Relaxed point defects in K3InSb2 (P21/c)

Each is one defect in a periodic cell, named by the atoms that it adds and removes. Nearby atoms may have rearranged, and its site needn't be the most stable one. Unless it was free, the lattice is the bulk crystal's, which may come from another functional.

One Sb vacancy (In16K48Sb31, charge +3), relaxed in r2SCAN+rVV10:
95
Lattice="10.9841 -8.4984 0.0849 10.9841 8.4984 0.0849 -0.6307 0 17.8353" pbc="T T T"
Sb 6.751 -2.573 0.415
Sb 17.631 -2.559 0.584
In 6.823 3.026 0.695
In 17.921 3.026 0.719
K 12.281 1.475 0.825
Sb 12.663 -2.032 0.977
Sb 12.736 6.391 0.951
K 12.185 -7.063 1.282
K 9.854 -4.08 1.882
K 4.701 -0.234 1.881
K 15.594 -0.147 2.004
K 9.973 4.094 1.961
K 19.938 -0.245 2.382
K 9.167 0.007 2.369
K 14.884 -4.053 2.701
K 14.828 4.025 2.693
Sb 6.897 2.25 3.589
Sb 18.036 2.286 3.649
K 6.742 -2.7 3.782
In 12.444 -1.275 3.837
In 12.482 6.405 3.756
K 17.798 -2.848 3.973
Sb 11.791 1.709 4.132
Sb 9.981 5.909 4.92
Sb 9.969 -2.49 4.962
K 3.808 1.604 5.031
In 9.292 2.775 5.235
K 14.982 1.417 5.3
In 8.984 -5.178 5.398
Sb 3.743 -1.836 5.358
Sb 14.776 -1.968 5.507
K 6.976 -0.074 6.318
K 18.148 -0.045 6.393
K 12.607 4.181 6.742
K 12.51 -4.077 6.884
K 0.622 -0.098 6.902
K 11.677 -0.01 7.126
K 6.042 4.077 7.069
K 5.886 -4.287 7.171
Sb 8.969 -6.116 8.084
Sb 8.952 2.164 8.104
K 9.387 5.599 8.184
K 9.342 -2.578 8.279
In 3.707 -1.168 8.342
In 14.796 -1.175 8.398
Sb 3.911 1.726 8.422
Sb 14.96 1.735 8.654
Sb 6.303 -1.698 9.402
Sb 17.424 -1.744 9.407
In 6.502 1.197 9.658
K 11.969 -5.679 9.828
In 17.514 1.136 9.778
K 11.961 2.789 9.814
Sb 12.407 -2.191 9.915
Sb 12.338 6.273 9.867
K 9.742 0.091 10.9
K 20.722 0.06 10.941
K 15.3 -4.11 10.954
K 15.257 4.42 11.009
K 8.809 -4.209 11.345
K 8.798 4.278 11.336
K 3.17 0.161 11.65
K 14.153 0.148 11.786
Sb 6.547 1.99 12.5
Sb 17.586 1.953 12.595
K 6.419 -1.403 12.732
In 12.048 -2.943 12.811
K 17.396 -1.446 12.75
In 12.02 5.577 12.802
Sb 11.429 -5.941 13.074
Sb 11.413 2.569 13.075
Sb 9.61 -1.689 13.828
Sb 9.591 6.817 13.84
In 9.022 -7.212 14.121
In 8.963 1.329 14.11
K 3.607 2.778 14.213
K 14.616 2.846 14.169
Sb 3.441 -2.253 14.312
Sb 14.459 -2.322 14.403
K 6.956 -4.156 15.146
K 6.834 4.41 15.151
K 12.25 0.001 15.555
K 1.203 0.053 15.577
K 5.686 0.149 15.977
K 16.759 0.084 16
K 11.277 4.281 16.015
K 11.272 -4.24 16.064
Sb 8.586 2.058 17.008
Sb 8.69 -6.588 17.105
In 3.556 -3.144 17.088
K 9.062 -1.354 17.065
K 9.047 6.908 17.106
In 14.429 -3.084 17.224
Sb 14.685 2.456 17.487
Sb 3.499 2.485 17.593

One Sb vacancy (In16K48Sb31, charge +1), relaxed in r2SCAN+rVV10:
95
Lattice="10.9841 -8.4984 0.0849 10.9841 8.4984 0.0849 -0.6307 0 17.8353" pbc="T T T"
Sb 6.699 -2.476 0.454
Sb 17.704 -2.522 0.527
K 12.289 1.402 0.845
In 6.863 3.067 0.752
In 17.87 3.113 0.816
K 12.281 -7.03 0.909
Sb 12.706 -2.05 0.963
Sb 12.698 6.494 0.959
K 10.071 -4.288 1.975
K 15.61 -0.167 2.024
K 4.589 -0.088 2.033
K 10.052 4.173 1.962
K 9.078 0.003 2.365
K 20.117 -0.009 2.502
K 14.516 -4.417 2.85
K 14.486 4.119 2.796
Sb 6.858 2.28 3.644
Sb 17.899 2.295 3.68
K 6.705 -2.815 3.774
In 12.303 7.181 3.837
K 17.704 -2.818 3.851
In 12.344 -1.334 3.857
Sb 11.745 1.667 4.112
Sb 11.85 -6.79 4.241
Sb 9.867 -2.524 4.929
Sb 9.883 5.92 4.915
In 9.318 -5.558 5.206
In 9.285 2.887 5.224
K 14.929 1.358 5.282
Sb 3.737 -1.854 5.387
Sb 14.747 -2.016 5.523
K 4.015 1.545 5.758
K 7.279 -0.176 6.219
K 18.135 -0.09 6.376
K 12.493 4.168 6.529
K 12.342 -4.126 6.629
K 0.403 -0.18 6.945
K 6.102 -4.43 7.013
K 11.63 -0.028 7.125
K 6.129 4.233 7.076
Sb 9.004 -6.209 8.137
Sb 8.926 2.222 8.075
In 3.659 -1.773 8.226
K 9.358 5.647 8.21
K 9.293 -2.716 8.27
In 14.789 -1.175 8.367
Sb 14.944 1.762 8.63
Sb 6.206 -1.569 9.32
Sb 17.399 -1.672 9.481
In 6.094 1.494 9.463
K 12.264 -5.963 9.675
In 17.552 1.232 9.743
K 11.953 2.924 9.75
Sb 12.456 -2.408 9.825
Sb 12.32 6.407 9.904
K 9.577 0.142 10.837
K 20.66 0.102 10.973
K 15.33 4.354 11.04
K 15.397 -4.023 11.06
K 8.934 -4.262 11.313
K 8.749 4.272 11.358
K 3.413 0.02 11.647
K 14.091 0.103 11.696
Sb 6.562 1.914 12.474
Sb 17.616 2.023 12.601
K 6.487 -1.488 12.692
In 12.102 -2.952 12.768
K 17.419 -1.344 12.832
In 12.052 5.553 12.868
Sb 11.506 -5.965 12.977
Sb 11.419 2.568 13.027
Sb 9.658 -1.691 13.79
Sb 9.624 6.82 13.84
In 9.046 -7.145 14.133
In 8.956 1.326 14.131
K 3.648 2.826 14.151
K 14.604 2.76 14.231
Sb 3.494 -2.319 14.328
Sb 14.476 -2.278 14.411
K 6.832 -4.13 15.206
K 6.826 4.35 15.195
K 1.282 0.022 15.499
K 12.229 0.004 15.57
K 11.312 -4.218 15.994
K 5.727 0.165 15.954
K 16.734 0.16 16.084
K 11.288 4.266 16.055
Sb 8.657 -6.471 17.041
Sb 8.643 2.002 17.046
K 9.071 -1.474 17.08
K 9.068 7.054 17.115
In 3.485 -3.073 17.203
In 14.474 -3.093 17.282
Sb 3.647 2.503 17.478
Sb 14.645 2.52 17.573

One Sb vacancy (In16K48Sb31, charge -1), relaxed in r2SCAN+rVV10:
95
Lattice="10.9841 -8.4984 0.0849 10.9841 8.4984 0.0849 -0.6307 0 17.8353" pbc="T T T"
Sb 6.696 -2.583 0.425
Sb 17.651 -2.529 0.563
In 6.826 3.056 0.747
K 12.28 1.402 0.853
In 17.832 2.999 0.851
Sb 12.794 6.471 0.862
Sb 12.673 -2.076 0.994
K 12.222 -7.022 1.38
K 4.673 -0.233 1.922
K 10.102 4.192 1.944
K 9.857 -4.135 1.979
K 15.618 -0.112 2.056
K 9.103 0.065 2.454
K 20.146 -0.064 2.608
K 14.839 -4.106 2.756
K 14.553 4.133 2.755
Sb 6.813 2.296 3.615
In 1.463 -1.227 3.68
Sb 17.95 2.279 3.691
K 6.791 -2.845 3.787
K 17.823 -2.783 3.938
In 12.328 -1.223 3.894
Sb 11.76 1.778 4.128
Sb 9.916 -2.397 4.941
Sb 10.019 5.891 4.894
K 3.667 1.396 5.053
In 9.648 -5.676 5.165
In 9.273 2.972 5.232
K 14.93 1.504 5.3
Sb 3.877 -2.02 5.381
Sb 14.77 -1.905 5.483
K 7.083 -0.098 6.266
K 18.092 -0.076 6.395
K 12.494 -4.079 6.726
K 12.59 4.264 6.651
K 0.552 -0.008 6.816
K 6.101 -4.423 7.035
K 6.018 4.095 7.022
K 11.572 0.029 7.113
Sb 8.938 -6.302 8.144
Sb 8.901 2.247 8.149
K 9.331 -2.819 8.187
In 3.785 -1.206 8.194
K 9.349 5.713 8.157
In 14.777 -1.15 8.355
Sb 3.932 1.717 8.439
Sb 14.965 1.746 8.654
Sb 6.358 -1.732 9.39
Sb 17.352 -1.751 9.47
In 6.531 1.168 9.626
K 11.948 -5.727 9.777
In 17.579 1.179 9.778
K 11.949 2.812 9.759
Sb 12.364 6.275 9.828
Sb 12.369 -2.231 9.878
K 15.267 -4.142 10.932
K 9.707 0.028 10.884
K 20.73 0.047 10.982
K 15.285 4.409 10.957
K 8.766 -4.28 11.338
K 8.775 4.266 11.306
K 3.238 0.104 11.588
K 14.208 0.104 11.714
Sb 6.55 1.96 12.516
K 6.443 -1.434 12.723
Sb 17.553 1.92 12.679
In 12.031 -2.959 12.789
K 17.418 -1.458 12.792
In 12.038 5.59 12.751
Sb 11.394 2.542 13.036
Sb 11.422 -5.957 13.067
Sb 9.605 -1.717 13.873
Sb 9.604 6.795 13.876
In 8.963 1.309 14.125
In 9.001 -7.198 14.184
K 3.597 2.776 14.175
K 14.573 2.823 14.171
Sb 3.465 -2.289 14.256
Sb 14.451 -2.323 14.383
K 6.837 -4.199 15.231
K 6.832 4.375 15.197
K 1.246 0.024 15.601
K 12.246 -0.007 15.566
K 5.678 0.131 15.991
K 16.757 0.128 16.035
K 11.269 4.286 15.999
K 11.278 -4.272 16.085
Sb 8.595 2.02 17.042
Sb 8.676 -6.531 17.133
In 3.46 -3.129 17.111
K 9.041 -1.425 17.135
In 14.427 -3.065 17.24
K 9.074 7.023 17.172
Sb 14.639 2.448 17.493
Sb 3.532 2.504 17.551

One Sb vacancy (In16K48Sb31, charge +2, atomic moments summing to 0.4 μB), relaxed in r2SCAN+rVV10:
95
Lattice="10.9841 -8.4984 0.0849 10.9841 8.4984 0.0849 -0.6307 0 17.8353" pbc="T T T"
Sb 6.753 -2.573 0.428
Sb 17.63 -2.55 0.588
In 6.815 3.037 0.711
K 12.276 1.469 0.828
In 17.913 3.011 0.777
Sb 12.673 -2.02 0.976
Sb 12.738 6.404 0.953
K 12.183 -7.045 1.367
K 9.892 -4.097 1.91
K 4.711 -0.234 1.901
K 15.605 -0.132 2.029
K 9.982 4.118 1.961
K 9.147 0.017 2.387
K 19.984 -0.155 2.456
K 14.846 -4.068 2.727
K 14.779 4.014 2.712
Sb 6.875 2.275 3.603
Sb 17.982 2.308 3.679
K 6.775 -2.76 3.799
In 12.478 6.467 3.766
In 12.389 -1.286 3.863
K 17.791 -2.812 3.964
Sb 11.78 1.731 4.127
Sb 9.976 5.919 4.918
Sb 9.943 -2.461 4.958
K 3.724 1.584 5.027
In 9.337 -5.42 5.248
In 9.292 2.792 5.231
K 14.955 1.43 5.301
Sb 3.765 -1.863 5.355
Sb 14.768 -1.948 5.504
K 6.982 -0.071 6.303
K 18.136 -0.044 6.391
K 12.607 4.198 6.737
K 12.494 -4.09 6.829
K 0.577 -0.027 6.843
K 6.026 -4.361 7.082
K 11.652 -0.009 7.117
K 6.023 4.088 7.053
Sb 8.972 -6.161 8.092
Sb 8.944 2.184 8.105
K 9.371 5.64 8.181
K 9.335 -2.643 8.251
In 3.697 -1.171 8.31
In 14.787 -1.157 8.387
Sb 3.917 1.728 8.42
Sb 14.968 1.754 8.647
Sb 6.299 -1.715 9.37
Sb 17.4 -1.734 9.419
In 6.503 1.182 9.642
K 11.964 -5.693 9.816
In 17.553 1.17 9.753
K 11.959 2.79 9.804
Sb 12.396 -2.202 9.904
Sb 12.33 6.277 9.855
K 15.291 -4.116 10.944
K 9.74 0.075 10.893
K 20.723 0.066 10.953
K 15.26 4.416 10.98
K 8.805 -4.227 11.338
K 8.789 4.28 11.33
K 3.176 0.151 11.628
K 14.177 0.135 11.762
Sb 6.549 1.975 12.496
Sb 17.574 1.95 12.61
K 6.419 -1.423 12.711
In 12.045 -2.943 12.808
K 17.399 -1.441 12.757
In 12.016 5.586 12.793
Sb 11.43 -5.94 13.078
Sb 11.409 2.567 13.068
Sb 9.605 -1.696 13.837
Sb 9.589 6.815 13.858
In 9.014 -7.201 14.134
In 8.964 1.323 14.111
K 3.604 2.766 14.213
K 14.608 2.856 14.172
Sb 3.433 -2.241 14.315
Sb 14.461 -2.327 14.403
K 6.94 -4.167 15.18
K 6.817 4.402 15.156
K 12.253 -0.001 15.555
K 1.194 0.063 15.609
K 5.688 0.144 15.979
K 16.759 0.097 16.015
K 11.274 4.291 16.012
K 11.278 -4.252 16.076
Sb 8.584 2.06 17.013
Sb 8.694 -6.576 17.115
In 3.559 -3.136 17.1
K 9.066 -1.361 17.079
K 9.04 6.932 17.135
In 14.424 -3.076 17.238
Sb 14.679 2.465 17.492
Sb 3.497 2.485 17.596

One In vacancy (In15K48Sb32, charge -3), relaxed in r2SCAN+rVV10:
95
Lattice="10.9841 -8.4984 0.0849 10.9841 8.4984 0.0849 -0.6307 0 17.8353" pbc="T T T"
Sb 6.645 -2.531 0.495
K 12.347 -6.85 0.709
Sb 17.812 -2.5 0.749
K 12.293 1.35 0.843
In 17.89 3.049 0.799
In 6.98 3.092 0.819
Sb 12.762 -2.086 0.921
Sb 12.723 6.56 0.936
K 10.082 -4.314 1.916
K 4.631 -0.105 1.943
K 10.097 4.267 1.989
K 15.647 -0.172 2.072
K 9.108 0.015 2.435
K 20.123 -0.007 2.495
K 14.672 -4.331 2.763
K 14.534 4.174 2.779
Sb 6.912 2.28 3.683
Sb 17.913 2.305 3.701
K 6.75 -2.816 3.802
In 12.386 -1.344 3.776
In 12.396 7.207 3.854
K 17.821 -2.844 4.041
Sb 11.781 -6.796 4.067
Sb 11.737 1.744 4.098
Sb 9.919 -2.559 4.874
Sb 9.994 5.977 4.997
In 9.343 -5.581 5.221
K 3.927 1.447 5.238
Sb 14.821 -1.888 5.346
K 14.901 1.494 5.251
In 9.319 2.951 5.256
Sb 3.799 -1.942 5.406
K 7.15 -0.109 6.299
K 18.078 -0.057 6.387
K 12.586 -4.184 6.619
K 12.59 4.236 6.716
K 6.117 -4.39 7.031
K 0.669 0.005 7.043
K 11.504 -0.027 6.997
K 5.964 4.1 7.123
Sb 9.012 -6.281 8.139
K 9.388 -2.848 8.191
In 14.704 -1.128 8.22
Sb 8.914 2.262 8.153
K 9.367 5.718 8.245
In 3.777 -1.186 8.303
Sb 3.87 1.73 8.598
Sb 15.018 1.781 8.586
Sb 6.403 -1.726 9.326
Sb 17.316 -1.73 9.409
Sb 12.426 -2.122 9.588
In 6.49 1.19 9.686
In 17.566 1.164 9.756
K 11.987 2.639 9.802
K 11.938 -5.514 9.935
Sb 12.413 6.129 9.864
K 9.759 -0.042 10.9
K 15.094 -3.948 11.042
K 20.741 -0.065 10.983
K 15.37 4.343 10.97
K 8.719 4.203 11.312
K 9.076 -4.151 11.652
K 14.078 -0.088 11.736
K 3.049 0.084 11.701
Sb 6.395 2.071 12.499
K 6.243 -1.329 12.626
Sb 17.623 1.969 12.574
K 17.394 -1.425 12.759
In 11.983 5.427 12.789
Sb 11.396 -6.342 13.123
Sb 11.313 2.493 13.073
Sb 9.493 6.556 13.881
Sb 9.277 -1.478 13.962
K 3.477 2.963 14.145
In 19.982 1.099 14.191
In 8.779 1.324 14.159
K 14.572 2.594 14.211
Sb 3.438 -2.458 14.289
Sb 14.62 -2.166 14.568
K 6.805 -4.079 15.15
K 6.764 4.376 15.29
K 11.381 -3.861 15.474
K 1.231 -0.165 15.473
K 12.133 -0.061 15.49
K 5.796 0.083 15.917
K 16.781 0.114 16.142
K 11.271 4.221 16.052
Sb 8.655 -6.4 16.977
Sb 8.642 2.019 17.123
K 9.071 7.111 17.126
In 3.465 -3.124 17.165
K 9.031 -1.497 17.233
In 14.644 -3.022 17.253
Sb 3.82 2.533 17.461
Sb 14.628 2.484 17.587

One In vacancy (In15K48Sb32, charge -2, atomic moments summing to 0.4 μB), relaxed in r2SCAN+rVV10:
95
Lattice="10.9841 -8.4984 0.0849 10.9841 8.4984 0.0849 -0.6307 0 17.8353" pbc="T T T"
Sb 6.651 -2.523 0.495
K 12.354 -6.851 0.74
Sb 17.808 -2.502 0.723
K 12.299 1.345 0.844
In 6.981 3.087 0.814
In 17.875 3.063 0.813
Sb 12.758 -2.097 0.92
Sb 12.728 6.565 0.939
K 10.082 -4.31 1.928
K 4.638 -0.105 1.954
K 10.114 4.254 1.988
K 15.642 -0.174 2.072
K 9.111 0.016 2.44
K 20.137 -0.02 2.492
K 14.667 -4.339 2.77
K 14.528 4.167 2.78
Sb 6.914 2.287 3.676
Sb 17.919 2.291 3.692
K 6.751 -2.825 3.804
In 12.386 -1.349 3.783
In 12.403 7.204 3.86
K 17.822 -2.834 4.018
Sb 11.784 -6.8 4.077
Sb 11.74 1.733 4.102
Sb 9.921 -2.561 4.876
Sb 9.996 5.973 4.984
In 9.347 -5.579 5.215
K 3.935 1.441 5.243
In 9.321 2.951 5.249
Sb 14.823 -1.891 5.35
K 14.905 1.494 5.264
Sb 3.804 -1.948 5.409
K 7.154 -0.114 6.294
K 18.085 -0.073 6.379
K 12.587 -4.182 6.616
K 12.583 4.234 6.71
K 6.108 -4.39 7.04
K 0.662 0.001 7.037
K 11.504 -0.033 7.004
K 5.967 4.102 7.105
Sb 8.999 -6.28 8.137
Sb 8.913 2.26 8.15
K 9.381 -2.841 8.183
In 14.7 -1.145 8.222
K 9.359 5.718 8.228
In 3.783 -1.185 8.293
Sb 3.874 1.732 8.599
Sb 15.003 1.774 8.601
Sb 6.4 -1.72 9.338
Sb 17.314 -1.73 9.415
Sb 12.419 -2.131 9.611
In 6.499 1.199 9.675
In 17.558 1.163 9.733
K 11.977 2.648 9.801
K 11.929 -5.534 9.898
Sb 12.398 6.159 9.869
K 20.692 -0.056 10.946
K 9.753 -0.039 10.903
K 15.111 -3.955 11.021
K 15.346 4.359 10.961
K 8.732 4.216 11.294
K 9.035 -4.147 11.604
K 14.095 -0.085 11.724
K 3.109 0.078 11.679
Sb 6.418 2.073 12.495
K 6.257 -1.328 12.64
Sb 17.594 1.964 12.57
K 17.403 -1.455 12.77
In 12.014 5.441 12.769
Sb 11.376 -6.403 13.129
Sb 11.299 2.504 13.076
Sb 9.583 6.667 13.855
Sb 9.296 -1.504 13.96
K 3.509 2.924 14.144
In 19.893 1.2 14.235
In 8.783 1.313 14.157
K 14.556 2.608 14.204
Sb 3.437 -2.442 14.294
Sb 14.593 -2.2 14.563
K 6.775 -4.075 15.175
K 6.756 4.37 15.287
K 11.366 -3.893 15.538
K 1.282 -0.142 15.545
K 12.123 -0.063 15.491
K 5.81 0.09 15.926
K 16.757 0.105 16.144
K 11.287 4.236 16.052
Sb 8.654 -6.41 17.001
Sb 8.653 2.036 17.106
K 9.084 7.089 17.125
In 3.464 -3.111 17.178
K 9.036 -1.484 17.235
In 14.624 -3.033 17.269
Sb 3.816 2.526 17.457
Sb 14.634 2.49 17.575

One interstitial Sb atom (In16K48Sb33, charge +1), loosely relaxed in r2SCAN+rVV10:
97
Lattice="10.9841 -8.4984 0.0849 10.9841 8.4984 0.0849 -0.6307 0 17.8353" pbc="T T T"
Sb 17.738 -2.575 0.495
Sb 6.668 -2.513 0.473
In 6.899 3.034 0.759
In 17.89 3.091 0.802
K 12.289 -7.082 0.897
Sb 12.727 -2.04 0.923
K 12.328 1.431 0.924
Sb 12.686 6.473 0.969
K 15.747 -0.133 1.887
K 10.082 -4.312 1.994
K 4.604 -0.178 1.978
K 10.083 4.194 2.018
K 9.074 0.011 2.439
K 20.144 -0.058 2.465
K 14.631 4.237 2.701
K 14.597 -4.386 2.76
Sb 6.85 2.261 3.642
Sb 17.992 2.332 3.646
K 17.852 -2.881 3.792
K 6.813 -2.776 3.797
In 12.336 -1.21 3.753
In 12.371 7.098 3.9
Sb 11.77 -6.871 4.166
Sb 11.665 1.708 4.207
Sb 14.951 -1.671 4.936
Sb 9.989 -2.546 4.991
Sb 9.928 5.936 5.023
K 14.915 1.842 5.063
In 9.375 -5.565 5.212
K 3.945 1.262 5.231
In 9.232 2.938 5.264
Sb 3.783 -2.085 5.41
K 18.335 -0.105 6.142
K 12.777 -4.212 6.246
K 7.213 -0.147 6.31
K 12.476 4.228 6.751
K 6.196 -4.322 6.964
K 5.921 4.055 7.02
K 0.69 -0.055 7.106
K 11.58 -0.08 7.209
In 15.097 -0.573 7.493
Sb 8.937 -6.37 8.17
K 9.396 -2.909 8.25
Sb 8.857 2.298 8.182
In 3.789 -1.279 8.286
K 9.219 5.789 8.309
Sb 14.962 2.019 8.513
Sb 3.849 1.637 8.574
Sb 14.179 -2.699 9.011
Sb 6.418 -1.755 9.37
Sb 17.032 -1.712 9.41
In 6.47 1.146 9.654
In 17.495 1.288 9.738
K 11.974 -5.453 9.824
K 11.906 2.676 9.835
Sb 12.345 6.155 9.901
Sb 11.957 -1.965 10.466
K 20.837 0.102 11.03
K 9.447 0.174 11.01
K 15.286 4.426 10.992
K 15.457 -4.464 11.384
K 8.821 -4.231 11.434
K 8.833 4.175 11.415
K 14.337 0.128 11.62
K 3.126 0.049 11.655
Sb 6.621 1.84 12.623
Sb 17.55 1.947 12.612
K 6.383 -1.525 12.715
K 17.399 -1.436 12.771
In 12.022 5.504 12.809
Sb 11.431 -6.013 13.141
In 11.947 -3.049 13.114
Sb 11.422 2.493 13.116
Sb 9.555 6.75 13.836
Sb 9.496 -1.743 13.98
In 8.977 -7.235 14.168
K 3.6 2.674 14.245
K 14.587 2.792 14.223
Sb 3.432 -2.312 14.32
In 9.021 1.256 14.269
Sb 14.463 -2.381 14.427
K 6.812 -4.15 15.228
K 6.872 4.302 15.219
K 1.207 -0.062 15.551
K 12.254 -0.049 15.604
K 5.773 0.097 15.978
K 16.712 0.104 16.046
K 11.284 4.256 16.062
K 11.248 -4.307 16.181
Sb 8.619 -6.542 17.057
Sb 8.669 1.992 17.127
K 9.066 7.009 17.112
In 3.466 -3.079 17.157
K 9.051 -1.464 17.244
In 14.503 -3.138 17.273
Sb 3.672 2.451 17.52
Sb 14.661 2.515 17.536

One interstitial Sb atom (In16K48Sb33, charge +3), relaxed in r2SCAN+rVV10:
97
Lattice="10.9841 -8.4984 0.0849 10.9841 8.4984 0.0849 -0.6307 0 17.8353" pbc="T T T"
Sb 6.671 -2.616 0.502
Sb 17.741 -2.538 0.532
In 6.985 3.012 0.665
In 17.772 2.966 0.674
K 12.291 -6.956 0.943
K 12.266 1.351 0.884
Sb 12.731 6.501 0.927
Sb 12.66 -2.216 1.232
K 9.58 -4.324 1.83
K 10.041 4.243 1.944
K 4.688 -0.185 1.952
K 15.661 -0.156 2.005
K 20.036 -0.062 2.418
K 9.198 0.055 2.438
K 15.36 -4.124 2.605
K 14.712 4.128 2.727
Sb 6.977 2.319 3.602
Sb 17.797 2.286 3.652
Sb 12.377 -4.105 3.758
In 12.493 6.718 3.788
K 6.866 -2.765 3.901
In 12.496 -0.792 3.936
K 17.872 -2.708 3.968
Sb 11.842 2.018 4.143
Sb 11.435 -6.812 4.188
Sb 10.249 -2.591 4.802
K 3.761 1.634 5.043
Sb 9.99 5.976 4.982
In 9.032 -5.852 5.331
In 9.303 2.986 5.271
Sb 3.833 -1.854 5.384
K 14.94 1.535 5.358
Sb 14.743 -1.874 5.51
K 6.827 0.125 6.342
K 17.983 -0.136 6.456
K 12.644 4.32 6.791
K 0.668 -0.084 7.015
K 5.968 -4.394 7.137
K 12.7 -4.255 7.087
K 6.068 4.113 7.072
K 11.668 0.09 7.186
K 9.392 -2.771 8.093
Sb 8.969 2.234 8.125
Sb 8.914 -6.278 8.163
In 3.786 -1.16 8.321
K 9.386 5.71 8.252
In 14.746 -1.173 8.451
Sb 3.99 1.744 8.482
Sb 14.919 1.725 8.683
Sb 6.42 -1.72 9.319
Sb 17.357 -1.763 9.47
In 6.56 1.19 9.681
In 17.492 1.139 9.798
K 11.953 2.868 9.826
K 11.957 -5.828 9.871
Sb 12.352 -2.258 9.931
Sb 12.397 6.322 9.9
K 9.743 0.042 10.892
K 15.289 -4.126 10.987
K 20.691 0.023 10.984
K 15.305 4.415 10.972
K 8.809 -4.212 11.32
K 8.778 4.258 11.351
K 3.228 0.139 11.678
K 14.127 0.135 11.778
Sb 6.564 1.945 12.521
Sb 17.567 1.956 12.601
K 6.43 -1.449 12.675
In 11.998 -2.961 12.828
K 17.397 -1.44 12.798
In 12.044 5.578 12.806
Sb 11.413 -5.948 13.121
Sb 11.408 2.563 13.066
Sb 9.604 6.793 13.847
Sb 9.586 -1.693 13.893
In 8.975 -7.209 14.118
In 8.98 1.301 14.105
K 3.624 2.804 14.146
K 14.603 2.833 14.159
Sb 3.467 -2.287 14.327
Sb 14.42 -2.289 14.408
K 6.863 -4.114 15.146
K 6.93 4.353 15.157
K 1.246 0.025 15.515
K 12.205 0.055 15.513
K 5.755 0.079 15.955
K 16.711 0.111 15.993
K 11.275 4.276 16.032
K 11.275 -4.203 16.065
Sb 8.621 -6.504 17.015
Sb 8.67 1.948 17.038
In 3.48 -3.115 17.141
K 9.089 7.06 17.098
In 14.568 -3.152 17.163
K 9.037 -1.512 17.174
Sb 14.548 2.439 17.486
Sb 3.691 2.469 17.484

One interstitial Sb atom (In16K48Sb33, charge -1), loosely relaxed in r2SCAN+rVV10:
97
Lattice="10.9841 -8.4984 0.0849 10.9841 8.4984 0.0849 -0.6307 0 17.8353" pbc="T T T"
Sb 6.647 -2.539 0.477
Sb 17.748 -2.556 0.56
K 12.324 -7.108 0.823
In 6.911 3.046 0.777
In 17.878 3.059 0.815
K 12.33 1.4 0.902
Sb 12.723 6.443 0.95
Sb 12.76 -2.055 0.962
K 10.108 -4.396 1.967
K 4.63 -0.165 1.964
K 15.715 -0.165 1.993
K 10.104 4.181 2
K 20.113 -0.089 2.472
K 9.133 0.029 2.461
K 14.693 -4.363 2.743
K 14.594 4.137 2.762
Sb 6.893 2.261 3.642
Sb 17.966 2.286 3.666
K 6.782 -2.832 3.777
In 12.434 -1.26 3.83
K 17.888 -2.88 3.873
In 12.423 7.075 3.872
Sb 11.757 -6.962 4.062
Sb 11.754 1.719 4.178
Sb 9.955 -2.531 4.826
Sb 10.003 5.921 4.972
Sb 15.001 -1.797 5.15
In 9.368 -5.568 5.199
K 3.962 1.311 5.23
K 14.978 1.595 5.217
In 9.293 2.934 5.258
Sb 3.826 -2.046 5.412
K 12.672 -4.38 6.019
K 7.233 -0.167 6.261
K 18.379 -0.099 6.297
K 12.6 4.187 6.746
K 6.209 -4.34 7.011
K 11.685 -0.064 7.148
K 0.712 -0.026 7.1
K 5.841 4.186 7.172
In 15.208 -0.916 7.947
Sb 9.066 -6.206 8.118
K 9.584 -2.766 8.15
Sb 8.867 2.245 8.126
K 9.458 5.634 8.216
In 3.825 -1.258 8.309
Sb 3.763 1.652 8.573
Sb 15.075 1.88 8.572
Sb 13.283 -2.723 8.71
Sb 6.471 -1.736 9.338
Sb 17.562 -1.599 9.474
In 6.391 1.175 9.595
In 17.671 1.289 9.735
K 11.912 -5.407 9.936
K 11.962 2.54 9.852
Sb 12.417 6.11 9.909
Sb 11.612 -1.837 10.69
K 15.406 -4.081 11.014
K 20.783 0.043 10.972
K 9.269 0.306 11.038
K 15.35 4.388 10.96
K 8.76 4.299 11.334
K 8.804 -4.123 11.4
K 14.418 -0.139 11.434
K 3.06 0.106 11.682
Sb 6.496 1.972 12.538
Sb 17.586 1.995 12.612
K 6.321 -1.431 12.686
K 17.42 -1.388 12.83
In 12.007 5.492 12.803
Sb 11.314 2.546 13.102
Sb 11.388 -5.995 13.22
In 11.869 -2.994 13.199
Sb 9.575 6.774 13.878
Sb 9.363 -1.675 14.094
K 14.541 2.672 14.139
K 3.572 2.833 14.144
In 8.955 -7.227 14.171
Sb 3.437 -2.387 14.308
In 8.91 1.316 14.262
Sb 14.418 -2.284 14.467
K 6.801 -4.149 15.228
K 6.807 4.332 15.231
K 1.26 -0.073 15.511
K 12.155 -0.005 15.568
K 5.777 0.075 15.957
K 16.718 0.099 16.08
K 11.277 4.266 16.059
K 11.249 -4.295 16.231
Sb 8.608 -6.545 17.076
Sb 8.642 2.011 17.135
K 9.081 7.012 17.141
In 3.467 -3.127 17.158
In 14.521 -3.088 17.277
K 9.04 -1.466 17.349
Sb 3.709 2.478 17.454
Sb 14.656 2.473 17.519
